Relaxed surfaces of CsSc23MgSe32S16Hf6 (P2/m)

Miller indices refer to the conventional cell with roughly a = 6.5 Å, b = 15.1 Å, c = 20.9 Å, beta = 90.3°. A slab's termination, or an adsorbate's site, needn't be the most stable one. Unless it was free, the lattice is the bulk crystal's, which may come from another functional.

A (001) slab (2 Cs, 12 Hf, 2 Mg, 32 S, 46 Sc and 64 Se atoms), relaxed in r2SCAN+rVV10:
158
Lattice="13.0772 0 0 0 15.0538 0 0 0 37.2628" pbc="T T F"
Cs 12.954 7.527 8.274
Se 2.009 0 10.945
Se 8.547 0 10.947
Se 5.314 1.869 10.999
Se 11.854 1.87 11.003
Se 2.039 3.747 10.992
Se 8.587 3.735 10.99
Se 11.896 5.637 10.987
Se 5.368 5.65 10.955
Se 2.058 7.527 11.011
Se 8.594 7.527 10.985
Se 5.368 9.404 10.955
Se 11.896 9.417 10.987
Se 2.039 11.307 10.992
Se 8.587 11.319 10.99
Se 5.314 13.185 10.999
Se 11.854 13.183 11.003
Hf 0.943 1.884 12.442
Hf 7.474 1.886 12.437
Hf 4.269 7.527 12.369
Hf 10.738 7.527 12.4
Hf 0.943 13.17 12.442
Hf 7.474 13.168 12.437
Sc 4.204 0 12.502
Sc 10.741 0 12.5
Sc 10.761 3.732 12.503
Sc 4.244 3.763 12.478
Sc 1.014 5.602 12.522
Sc 7.536 5.606 12.48
Sc 7.536 9.448 12.48
Sc 1.014 9.452 12.522
Sc 4.244 11.291 12.478
Sc 10.761 11.321 12.503
S 6.474 0 13.95
S 13.013 0 13.949
S 3.261 5.683 13.933
S 9.79 5.675 13.94
S 3.261 9.371 13.933
S 9.79 9.379 13.94
S 3.033 1.822 13.961
S 9.571 1.819 13.964
S 6.393 3.797 13.959
S 12.927 3.794 13.967
S 6.339 7.527 14.018
S 12.868 7.527 14.022
S 6.393 11.256 13.959
S 12.927 11.26 13.967
S 3.033 13.231 13.961
S 9.571 13.235 13.964
Sc 2.018 0 15.463
Sc 8.55 0 15.467
Sc 5.329 5.56 15.474
Sc 11.866 5.563 15.481
Sc 5.329 9.494 15.474
Sc 11.866 9.491 15.481
Se 4.17 0 17.047
Se 10.709 0 17.046
Se 4.155 7.527 17.008
Se 10.693 7.527 17.011
Se 0.918 1.868 17.072
Se 7.456 1.868 17.073
Se 4.173 3.784 17.067
Se 10.712 3.782 17.068
Se 0.91 5.633 17.062
Se 7.449 5.632 17.06
Se 0.91 9.421 17.062
Se 7.449 9.422 17.06
Se 4.173 11.27 17.067
Se 10.712 11.271 17.068
Se 0.918 13.186 17.072
Se 7.456 13.186 17.073
Sc 6.352 0 18.633
Sc 12.892 0 18.63
Sc 3.083 1.858 18.631
Sc 9.622 1.856 18.631
Sc 6.352 3.782 18.631
Sc 12.892 3.782 18.632
Sc 3.083 5.633 18.631
Sc 9.622 5.63 18.631
Mg 6.353 7.527 18.628
Mg 12.891 7.527 18.635
Sc 3.083 9.421 18.631
Sc 9.622 9.424 18.631
Sc 6.352 11.272 18.631
Sc 12.892 11.272 18.632
Sc 3.083 13.196 18.631
Sc 9.622 13.198 18.631
Se 1.996 0 20.216
Se 8.535 0 20.217
Se 5.248 1.868 20.191
Se 11.788 1.868 20.19
Se 1.994 3.784 20.196
Se 8.532 3.782 20.195
Se 5.257 5.633 20.2
Se 11.795 5.632 20.203
Se 5.257 9.421 20.2
Se 11.795 9.422 20.203
Se 1.994 11.27 20.196
Se 8.532 11.271 20.195
Se 5.248 13.186 20.191
Se 11.788 13.186 20.19
Se 2.012 7.527 20.255
Se 8.551 7.527 20.251
Sc 4.149 0 21.8
Sc 10.694 0 21.796
Sc 0.838 5.56 21.789
Sc 7.378 5.563 21.782
Sc 0.838 9.494 21.789
Sc 7.378 9.491 21.782
S 6.376 7.527 23.241
S 12.905 7.527 23.244
S 6.231 0 23.314
S 12.77 0 23.313
S 3.133 1.822 23.302
S 9.673 1.819 23.299
S 6.316 3.794 23.296
S 12.851 3.797 23.304
S 2.906 5.683 23.33
S 9.454 5.675 23.323
S 2.906 9.371 23.33
S 9.454 9.379 23.323
S 6.316 11.26 23.296
S 12.851 11.256 23.304
S 3.133 13.231 23.302
S 9.673 13.235 23.299
Sc 5.153 5.602 24.741
Sc 5.153 9.452 24.741
Sc 1.962 0 24.76
Sc 8.503 0 24.763
Hf 5.223 1.884 24.821
Hf 11.77 1.886 24.825
Sc 8.483 3.732 24.76
Sc 1.923 3.763 24.785
Sc 11.708 5.606 24.783
Sc 11.708 9.448 24.783
Sc 1.923 11.291 24.785
Sc 8.483 11.321 24.76
Hf 5.223 13.17 24.821
Hf 11.77 13.168 24.825
Hf 1.898 7.527 24.894
Hf 8.506 7.527 24.862
Se 4.158 0 26.318
Se 10.696 0 26.316
Se 0.852 1.869 26.263
Se 7.39 1.87 26.259
Se 4.128 3.747 26.27
Se 10.657 3.735 26.272
Se 7.348 5.637 26.276
Se 0.798 5.65 26.308
Se 4.109 7.527 26.252
Se 10.65 7.527 26.278
Se 0.798 9.404 26.308
Se 7.348 9.417 26.276
Se 4.128 11.307 26.27
Se 10.657 11.319 26.272
Se 0.852 13.185 26.263
Se 7.39 13.183 26.259
Cs 6.289 7.527 28.989

A (12-1) slab (3 Cs, 18 Hf, 3 Mg, 48 S, 69 Sc and 96 Se atoms), relaxed in r2SCAN+rVV10 with the first 97 atoms held:
237
Lattice="19.9407 0 0 -4.1661 21.4264 0 0 0 31.2691" pbc="T T F"
Se 6.467 15.734 12.975
Se 16.397 15.743 13.001
Sc 8.61 17.278 13.022
S 10.75 18.78 12.991
Hf -1.386 17.215 13.067
Se 9.232 0.602 13.198
Se 19.184 0.587 13.176
Mg 1.394 2.21 13.229
Sc 11.365 2.21 13.229
S 0.659 18.818 13.183
Se 3.545 3.832 13.283
Se 13.498 3.818 13.261
S 17.904 7.027 13.276
Hf 0.009 8.63 13.391
Sc 9.953 8.567 13.437
S 7.813 7.066 13.467
Se 2.166 10.103 13.457
Se 12.096 10.111 13.483
Se 2.909 16.012 14.184
Se 12.854 16.007 14.163
Hf 5.044 17.496 14.242
Sc 14.927 17.592 14.242
S -2.761 19.15 14.247
Se 5.653 0.868 14.37
Se 15.648 0.873 14.39
Sc 17.759 2.484 14.422
S 7.121 19.08 14.367
Sc -0.612 20.683 14.442
Sc 7.822 2.49 14.451
Se 9.933 4.127 14.48
Se -0.046 4.159 14.482
Sc 2.212 5.741 14.538
S 4.24 7.302 14.548
S 14.248 7.309 14.58
Sc 16.372 8.792 14.557
Hf 6.392 8.903 14.624
Se -1.418 10.353 14.68
Se 8.513 10.455 14.703
Se -0.694 16.297 15.414
Se 9.297 16.285 15.371
Sc 11.413 17.846 15.425
Sc 1.486 17.854 15.461
S 3.72 19.351 15.48
Se 2.106 1.144 15.599
Se 12.05 1.15 15.583
Sc 4.224 2.76 15.625
Sc 14.218 2.764 15.645
S 0.761 7.571 15.644
Cs 17.108 13.475 15.635
S 13.514 19.379 15.625
Sc 5.758 20.913 15.556
Se 6.391 4.375 15.686
Se 16.335 4.38 15.67
Sc 8.517 6.038 15.713
S 10.555 7.599 15.789
Sc 2.862 9.105 15.845
Sc 12.789 9.096 15.808
Se 4.978 10.666 15.898
Se 14.969 10.653 15.855
Se 5.762 16.495 16.566
Se 15.693 16.598 16.589
Hf 7.883 18.048 16.645
Sc -2.097 18.159 16.712
S 0.027 19.642 16.689
S 10.035 19.649 16.721
Sc 12.063 21.209 16.731
Se 8.508 1.397 16.79
Se 18.487 1.365 16.787
Sc 0.682 3.04 16.847
Sc 10.619 3.034 16.819
Sc 14.887 6.267 16.827
Se 2.793 4.651 16.879
Se 12.788 4.656 16.9
S 7.154 7.87 16.902
S 17.036 7.8 17.022
Sc -0.652 9.359 17.027
Hf 9.231 9.455 17.027
Se 1.421 10.943 17.106
Se 11.366 10.939 17.085
Se 2.179 16.839 17.786
Se 12.109 16.848 17.812
Sc 4.322 18.383 17.833
S 6.462 19.884 17.802
Hf 14.266 18.32 17.878
Se 4.944 1.707 18.008
Se 14.896 1.692 17.986
Sc 7.076 3.315 18.04
Mg 17.047 3.315 18.04
S -3.629 19.923 17.994
Se -0.743 4.937 18.094
Se 9.209 4.923 18.072
S 13.616 8.132 18.086
Sc 5.665 9.672 18.247
Hf 15.661 9.735 18.202
S 3.525 8.171 18.278
Se -2.122 11.208 18.268
Se 7.808 11.216 18.294
Se 0.865 15.449 7.556
S 4.783 17.924 8.335
Se 7.724 3.086 8.36
Se 16.282 8.512 8.416
Hf 2.778 16.601 8.637
S 12.053 6.02 8.715
Se 7.382 15.376 8.821
Se -2.801 15.484 8.807
Sc 14.07 7.516 8.912
Se 5.773 21.37 9.204
Sc -0.674 16.584 9.429
Se 14.034 2.947 9.506
S 11.289 18.021 9.492
Se -4.017 21.283 9.495
Se 4.171 2.99 9.634
Se 2.793 8.939 9.64
S 8.466 6.345 9.678
Sc 11.901 1.494 9.754
Sc 6.435 4.656 9.822
S 18.693 6.183 9.828
Hf 9.296 16.614 9.765
S 1.528 18.289 9.761
Sc 2.114 1.565 9.887
Sc 3.834 19.724 9.873
Sc 0.658 7.759 10.047
Se 12.611 9.319 9.973
Hf 10.583 7.487 10.117
Se 13.583 15.301 10.342
Sc 8.39 1.799 10.407
Cs 1.528 12.269 10.396
Se 16.269 0.13 10.469
Se 3.612 15.21 10.549
Sc 5.841 16.734 10.503
Se 6.407 0.098 10.644
Sc 15.793 16.615 10.624
S 7.989 18.38 10.749
Se 0.546 3.287 10.792
S 5.126 6.536 10.842
Sc 17.052 7.926 10.779
S -2.102 18.305 10.833
Sc 18.496 1.476 10.875
Se 10.602 3.33 10.903
Sc 12.823 4.835 10.857
Sc 10.251 19.823 10.91
S 14.804 6.466 11.048
Se -0.775 9.61 11.044
Se 9.268 9.523 11.054
Sc 7.159 7.859 11.179
Se 0.044 15.492 11.727
Hf 12.342 16.928 11.723
Sc 14.906 1.935 11.84
Se 10.069 15.372 11.783
Sc -3.563 20.101 11.818
Se 12.774 0.283 11.865
Sc 5.018 1.946 11.915
S 4.433 18.503 11.941
S 14.359 18.53 11.862
Se 2.858 0.248 11.981
Se 17.081 3.47 12.012
Sc -0.836 5.222 12.029
Sc 3.664 8.254 12.017
Sc 2.179 17.115 11.977
Se 7.115 3.526 12.067
S 1.376 6.697 12.233
S 11.417 6.678 12.242
Se 15.659 9.794 12.233
Hf 13.545 8.368 12.279
Se 5.754 9.842 12.271
Se 8.536 17.12 19.018
Se -1.39 17.16 19.05
Hf 0.708 18.587 18.96
S 2.853 20.287 19.031
S 12.893 20.257 19.032
Sc 19.291 0.32 19.217
Se 1.355 2.049 19.242
Se 11.312 2.014 19.211
Sc 13.473 3.526 19.232
Sc 3.507 3.616 19.209
Se 5.636 5.282 19.247
Sc 10.638 18.697 19.235
Se 15.541 5.273 19.296
S 9.86 8.475 19.343
Sc 12.121 9.867 19.28
Sc 17.897 6.816 19.396
S -0.074 8.424 19.41
Se 4.214 11.626 19.445
Hf 1.967 10.022 19.518
Se 14.243 11.477 19.545
Sc 7.104 19.059 20.069
Se 4.994 17.444 20.24
Se 15.044 17.357 20.235
S -0.535 20.499 20.201
Sc 5.624 0.698 20.371
Se 17.793 2.201 20.436
Se 2.071 5.546 20.443
S 16.381 8.643 20.418
S 9.11 20.459 20.426
Se 7.705 2.335 20.478
Sc 4.169 7.166 20.537
S 6.336 8.673 20.539
Sc -2.79 19.046 20.483
Sc 9.854 3.835 20.626
Sc -1.499 10.33 20.634
Sc -0.056 3.917 20.685
Se 12.067 5.441 20.655
Se 10.69 11.796 20.695
Sc 8.429 10.306 20.756
Se 0.688 11.658 20.886
Cs 12.794 14.69 20.917
Sc 13.621 19.221 21.22
Hf 3.629 19.452 21.153
Se 1.64 17.652 21.312
Sc 11.865 0.764 21.395
Sc 16.401 4.014 21.35
Sc 10.424 7.365 21.419
S 15.519 20.792 21.43
S 12.743 8.693 21.53
Hf 4.991 10.44 21.488
Sc 6.323 4.4 21.567
Se 11.466 18.058 21.627
S 5.792 20.588 21.625
Se 14.289 2.491 21.743
Se 4.293 2.576 21.653
Se 18.191 5.752 21.787
S 3.007 9.046 21.77
Sc 14.997 10.37 21.821
Se 8.577 5.669 22.001
Sc 0.174 19.471 22.345
Se 6.919 11.693 22.413
Se 17.103 11.465 22.474
S 2.2 20.976 22.535
Mg 12.475 3.94 22.615
Sc 2.823 4.443 22.649
Hf 11.52 10.433 22.621
Se -2.018 18.458 22.85
Se 10.55 2.491 22.912
Se 4.857 6.051 22.946
S 9.511 9.116 22.964
Se 0.686 3.296 23.072
Se 13.446 11.544 23.705

A (010) slab (1 Cs, 6 Hf, 1 Mg, 16 S, 23 Sc and 32 Se atoms), relaxed in r2SCAN+rVV10 with the first 39 atoms held:
79
Lattice="6.5386 0 0 0.186 20.8828 0 0 0 29.579" pbc="T T F"
Sc 3.269 0 11.922
Se 1.104 1.56 11.936
S 3.214 4.68 11.886
Se 5.496 7.644 11.944
Se 1.229 13.239 11.944
S 3.511 16.203 11.886
Se 5.621 19.323 11.936
Hf 1.12 6.211 11.95
Hf 5.604 14.672 11.95
Sc 0 0 13.849
Se 4.358 1.563 13.85
Sc 4.412 6.135 13.805
Se 2.228 7.644 13.817
Se 4.497 13.238 13.817
Sc 2.313 14.748 13.805
Se 2.367 19.32 13.85
S 6.574 4.667 13.858
S 0.151 16.215 13.858
Sc 5.516 3.149 15.625
Sc 1.209 17.734 15.625
Sc 3.269 0 15.701
Se 1.097 1.569 15.701
S 3.441 4.685 15.744
Sc 1.194 6.118 15.665
Se 5.544 7.642 15.71
Se 1.181 13.241 15.71
Sc 5.53 14.765 15.665
S 3.284 16.198 15.744
Se 5.628 19.313 15.701
Mg 0 0 17.597
Se 4.343 1.619 17.597
S 6.523 4.6 17.597
Hf 4.426 6.222 17.597
Se 2.251 7.612 17.597
Cs 0.093 10.441 17.597
Se 4.474 13.271 17.597
Hf 2.299 14.661 17.597
S 0.202 16.283 17.597
Se 2.382 19.263 17.597
Se 5.529 7.113 7.729
Se 1.196 13.769 7.729
Se 1.209 1.5 8.11
Se 5.515 19.383 8.11
S 3.012 4.677 8.21
S 3.713 16.206 8.21
Sc 3.269 0 8.388
Hf 1.084 6.101 8.539
Hf 5.641 14.782 8.539
Sc 0 0 9.969
Se 4.395 1.613 10.049
Sc 2.19 3.107 10.044
Sc 4.38 6.15 9.958
Sc 2.345 14.733 9.958
Sc 4.535 17.775 10.044
Se 2.33 19.269 10.049
Se 2.19 7.772 10.053
Se 4.535 13.111 10.053
S 0.045 4.639 10.166
S 6.679 16.243 10.166
S 3.415 4.683 19.408
S 3.31 16.2 19.408
Se 1.146 1.602 19.474
Se 5.581 7.699 19.462
Se 1.144 13.184 19.462
Se 5.578 19.28 19.474
Sc 3.269 0 19.626
Sc 5.494 3.151 19.609
Sc 1.231 17.732 19.609
Sc 1.247 6.15 19.745
Sc 5.478 14.732 19.745
Sc 0 0 21.091
Sc 4.454 6.151 21.141
Sc 2.271 14.732 21.141
S 6.423 4.646 21.305
S 0.301 16.237 21.305
Se 4.471 1.496 21.434
Se 2.253 19.387 21.434
Se 2.326 7.311 21.709
Se 4.398 13.572 21.709

A (101) slab (2 Cs, 12 Hf, 2 Mg, 32 S, 46 Sc and 64 Se atoms), relaxed in r2SCAN+rVV10 with the first 75 atoms held:
158
Lattice="15.0538 0 0 0 21.9388 0 0 0 30.9266" pbc="T T F"
S 1.816 1.432 12.598
S 13.238 1.432 12.598
S 3.788 13.477 12.826
S 11.266 13.477 12.826
S 7.527 13.557 12.798
S 0 13.425 12.897
Sc 0 21.626 13.105
Hf 1.88 11.675 13.386
Hf 13.174 11.675 13.386
Sc 5.595 11.741 13.485
Sc 9.459 11.741 13.485
Se 1.866 19.754 13.651
Se 5.631 19.761 13.66
Se 9.423 19.761 13.66
Se 13.187 19.754 13.651
Se 0 9.924 13.946
Se 3.747 9.971 14
Se 7.527 9.995 14.032
Se 11.307 9.971 14
Sc 0 17.93 14.223
Sc 3.779 17.93 14.223
Mg 7.527 17.93 14.223
Sc 11.275 17.93 14.223
Se 7.527 3.927 14.414
Se 3.747 3.951 14.446
Se 11.307 3.951 14.446
Se 0 3.998 14.5
Se 1.866 16.107 14.796
Se 5.631 16.1 14.786
Se 9.423 16.1 14.786
Se 13.187 16.107 14.796
Sc 5.595 2.181 14.961
Sc 9.459 2.181 14.961
Hf 1.88 2.247 15.06
Hf 13.174 2.247 15.06
Sc 0 14.235 15.341
S 0 0.497 15.549
S 3.788 0.445 15.62
S 7.527 0.365 15.648
S 11.266 0.445 15.62
S 1.816 12.49 15.848
S 13.238 12.49 15.848
S 5.674 12.416 16.062
S 9.38 12.416 16.062
Sc 5.555 20.614 16.162
Sc 9.499 20.614 16.162
Sc 0 10.732 16.513
Sc 3.735 10.739 16.542
Hf 7.527 10.652 16.529
Sc 11.319 10.739 16.542
Se 3.78 18.75 16.778
Se 11.274 18.75 16.778
Se 0 18.774 16.788
Se 7.527 18.799 16.809
Se 1.874 8.97 17.111
Se 13.179 8.97 17.111
Se 5.64 8.957 17.157
Se 9.414 8.957 17.157
Cs 7.527 5.959 17.335
Sc 1.852 16.928 17.335
Sc 5.631 16.928 17.335
Sc 9.423 16.928 17.335
Sc 13.201 16.928 17.335
Se 5.64 2.96 17.513
Se 9.414 2.96 17.513
Se 1.874 2.948 17.559
Se 13.179 2.948 17.559
Se 0 15.083 17.882
Se 3.78 15.107 17.892
Se 7.527 15.058 17.861
Se 11.274 15.107 17.892
Sc 3.735 1.179 18.128
Sc 11.319 1.179 18.128
Hf 7.527 1.266 18.141
Sc 0 1.186 18.157
Se 3.645 4.944 7.446
Se 11.409 4.944 7.446
Se 7.527 5.14 7.649
Se 0 5.505 7.898
Sc 5.58 3.952 8.744
Sc 9.474 3.952 8.744
Hf 1.787 4.02 8.895
Hf 13.267 4.02 8.895
S 0 2.314 9.412
S 3.813 2.138 9.527
S 7.527 2.073 9.527
S 11.241 2.138 9.527
S 5.635 14.351 9.855
S 9.418 14.351 9.855
Se 3.881 20.431 10.028
Se 11.173 20.431 10.028
Sc 5.527 0.511 10.231
Sc 9.526 0.511 10.231
Se 7.527 20.565 10.169
Cs 7.527 7.799 10.299
Sc 3.889 12.603 10.525
Sc 11.165 12.603 10.525
Hf 7.527 12.877 10.493
Se 0 20.823 10.554
Se 5.779 10.918 10.839
Se 9.275 10.918 10.839
Se 1.888 11.208 10.817
Se 13.166 11.208 10.817
Se 5.64 4.884 11.223
Se 9.413 4.884 11.223
Sc 5.635 18.983 11.219
Sc 9.418 18.983 11.219
Sc 1.808 19.074 11.171
Sc 13.246 19.074 11.171
Se 1.924 4.938 11.259
Se 13.13 4.938 11.259
Se 7.527 17.069 11.527
Se 0 17.244 11.528
Se 3.766 17.148 11.593
Se 11.288 17.148 11.593
Sc 3.721 3.122 11.91
Sc 11.333 3.122 11.91
Sc 0 3.17 11.902
Hf 7.527 3.246 11.917
Sc 5.498 15.293 12.275
Sc 9.556 15.293 12.275
S 5.687 1.436 12.5
S 9.367 1.436 12.5
Sc 5.61 13.267 18.618
Sc 9.444 13.267 18.618
S 5.697 21.578 18.599
S 9.357 21.578 18.599
S 0 11.523 18.949
S 3.833 11.504 19.034
S 7.527 11.548 19.014
S 11.221 11.504 19.034
S 1.787 21.632 19.01
S 13.267 21.632 19.01
Sc 0 19.75 19.159
Hf 2.03 9.809 19.61
Hf 13.024 9.809 19.61
Sc 5.642 9.636 19.657
Sc 9.412 9.636 19.657
Se 5.622 17.714 19.852
Se 9.432 17.714 19.852
Se 1.859 17.928 19.864
Se 13.194 17.928 19.864
Se 0 8.139 20.347
Sc 3.854 15.904 20.374
Mg 7.527 15.915 20.354
Sc 11.2 15.904 20.374
Sc 0 16.053 20.364
Se 3.709 8.187 20.504
Se 11.344 8.187 20.504
Se 7.527 8.309 20.673
Se 5.613 14.14 21.04
Se 9.441 14.14 21.04
Sc 0 12.648 21.14
Se 1.814 14.561 21.435
Se 13.24 14.561 21.435
S 1.749 10.977 21.966
S 13.305 10.977 21.966
Sc 0 9.487 22.436
